Relaxed crystal structures

IrSi (Pnma), relaxed in revTPSS:
{"group": "Pnma", "cell": {"a": 5.548, "b": 3.156, "c": 6.329}, "sites": [["Ir", "4c", 0.0039, 0.25, 0.2036], ["Si", "4c", 0.1818, 0.25, 0.5588]]}

IrSi (P213), relaxed in r2SCAN:
{"group": "P2_13", "cell": {"a": 4.732}, "sites": [["Ir", "4a", 0.1685, 0.1685, 0.1685], ["Si", "4a", 0.8394, 0.8394, 0.8394]]}
